Relaxed crystal structures

ScIrO4 (P2/c), relaxed in r2SCAN:
{"group": "P2/c", "cell": {"a": 4.565, "b": 5.666, "c": 5.27, "beta": 92.98}, "sites": [["Sc", "2f", 0.5, 0.6558, 0.25], ["Ir", "2e", 0, 0.1449, 0.25], ["O", "4g", 0.2182, 0.1097, 0.9377], ["O", "4g", 0.2593, 0.3776, 0.4029]]}
